Relaxed structures from a DFT study of the gas-phase reaction MoCl5 + SiF(OSiH3)3 → MoCl4F + SiCl(OSiH3)3; second reactant: a molecular model of a fluoride, surface modeled: silica

They can include metastable forms and fragments. Learned potentials proposed many of the starting structures.

A free molecule (4 Cl, 1 F and 1 Mo atoms, doublet), relaxed in ωB97X-D3(BJ):
6
pbc="F F F"
Mo 0.07 0.006 -0.063
Cl 1.23 -1.671 0.965
Cl 0 1.156 1.821
Cl -1.694 -1.305 -0.282
Cl -1.004 1.692 -1.168
F 1.397 0.121 -1.272

The reactants' complex (5 Cl, 1 F, 9 H, 1 Mo, 3 O and 4 Si atoms, doublet), relaxed in ωB97X-D3(BJ):
23
pbc="F F F"
Mo 0.166 -1.239 -2.788
Cl -0.06 0.968 -3.086
Cl 2.052 -0.824 -1.486
Cl -0.145 -3.14 -1.651
Cl -1.778 -1.595 -3.921
Cl 1.4 -1.861 -4.5
F -1.105 -0.546 -0.883
Si -0.657 -0.023 0.598
O -2.036 0.28 1.359
Si -3.018 1.589 1.581
H -2.353 2.558 2.486
H -3.293 2.234 0.273
H -4.278 1.103 2.188
O 0.129 -1.214 1.3
Si 1.495 -2.039 1.712
H 1.728 -3.137 0.751
H 1.267 -2.595 3.068
H 2.651 -1.114 1.741
O 0.178 1.323 0.383
Si 1.611 2.128 0.239
H 1.439 3.424 0.94
H 1.913 2.366 -1.188
H 2.693 1.352 0.885
